Relaxed crystal structures

LaYAl2O6 (Pmc21), relaxed in HSE06:
{"group": "Pmc2_1", "cell": {"a": 7.503, "b": 5.279, "c": 5.319}, "sites": [["Y", "2a", 0, 0.7433, 0.04], ["La", "2b", 0.5, 0.7566, 0.9741], ["Al", "4c", 0.2426, 0.2473, -0.0024], ["O", "2a", 0, 0.8282, 0.4758], ["O", "2b", 0.5, 0.696, 0.5008], ["O", "4c", 0.2052, 0.4699, 0.2766], ["O", "4c", 0.2758, 0.0314, 0.7137]]}

LaY(BO3)2 (Pmn21), relaxed in HSE06:
{"group": "Pmn2_1", "cell": {"a": 5.027, "b": 5.755, "c": 7.979}, "sites": [["La", "2a", 0, 0.5064, 0.415], ["Y", "2a", 0, 0.0109, 0.0856], ["B", "2a", 0, 0.6876, 0.7639], ["B", "2a", 0, 0.1595, 0.7371], ["O", "2a", 0, 0.6734, 0.9346], ["O", "2a", 0, 0.1456, 0.5679], ["O", "4b", 0.2349, 0.6804, 0.6766], ["O", "4b", 0.2341, 0.1553, 0.824]]}

LaYBeSiO6 (P4/nmm), relaxed in HSE06:
{"group": "P4/nmm", "origin": 2, "cell": {"a": 5.102, "c": 7.425}, "sites": [["Y", "2a", 0.75, 0.25, 0], ["La", "2b", 0.75, 0.25, 0.5], ["Si", "2c", 0.25, 0.25, 0.2408], ["Be", "2c", 0.25, 0.25, 0.787], ["O", "2c", 0.25, 0.25, 0.0056], ["O", "2c", 0.25, 0.25, 0.4764], ["O", "8j", 0.4975, 0.4975, 0.2361]]}

LaYGa2O6 (Pmc21), relaxed in HSE06:
{"group": "Pmc2_1", "cell": {"a": 7.695, "b": 5.37, "c": 5.528}, "sites": [["Y", "2a", 0, 0.7365, 0.06], ["La", "2b", 0.5, 0.7615, 0.9544], ["Ga", "4c", 0.2423, 0.2472, 0.0002], ["O", "2a", 0, 0.8535, 0.4621], ["O", "2b", 0.5, 0.6771, 0.5118], ["O", "4c", 0.1928, 0.4554, 0.293], ["O", "4c", 0.2862, 0.0477, 0.7001]]}

LaYScAlO6 (P21), relaxed in HSE06:
{"group": "P2_1", "cell": {"a": 5.404, "b": 5.551, "c": 7.756, "beta": 89.67}, "sites": [["Y", "2a", 0.737, 0.06, -0.0007], ["La", "2a", 0.7613, 0.9623, 0.4999], ["Al", "2a", 0.2459, 0.0027, 0.2417], ["Sc", "2a", 0.2484, 0.0041, 0.7571], ["O", "2a", 0.8561, 0.4637, 0.9906], ["O", "2a", 0.6745, 0.5198, 0.5119], ["O", "2a", 0.4437, 0.2864, 0.1904], ["O", "2a", 0.4682, 0.3065, 0.8077], ["O", "2a", 0.0568, 0.7147, 0.2893], ["O", "2a", 0.0367, 0.6965, 0.7133]]}

La2Y2Hf3O12 (P-1), relaxed in HSE06:
{"group": "P-1", "cell": {"a": 6.764, "b": 6.445, "c": 6.354, "alpha": 100.74, "beta": 96.38, "gamma": 100.12}, "sites": [["Hf", "1a", 0, 0, 0], ["La", "2i", 0.133, 0.3024, 0.6152], ["Y", "2i", 0.6048, 0.1321, 0.2988], ["Hf", "2i", 0.3391, 0.6037, 0.1547], ["O", "2i", 0.2917, 0.9062, 0.0838], ["O", "2i", 0.1311, 0.3217, 1.0043], ["O", "2i", 0.9251, 0.0617, 0.3056], ["O", "2i", 0.4346, 0.5789, 0.8369], ["O", "2i", 0.8042, 0.4022, 0.5785], ["O", "2i", 0.5575, 0.8145, 0.4001]]}

LaYMgSiO6 (P21), relaxed in HSE06:
{"group": "P2_1", "cell": {"a": 5.298, "b": 5.362, "c": 7.54, "beta": 89.72}, "sites": [["Y", "2a", 0.742, 0.045, 0.0009], ["La", "2a", 0.7578, 0.9683, 0.5008], ["Si", "2a", 0.2447, -0.0045, 0.241], ["Mg", "2a", 0.2502, -0.0014, 0.7557], ["O", "2a", 0.8335, 0.4718, 0.986], ["O", "2a", 0.6918, 0.5039, 0.5204], ["O", "2a", 0.4453, 0.263, 0.2009], ["O", "2a", 0.4865, 0.2963, 0.7967], ["O", "2a", 0.0507, 0.7249, 0.2798], ["O", "2a", 0.0205, 0.6937, 0.7239]]}
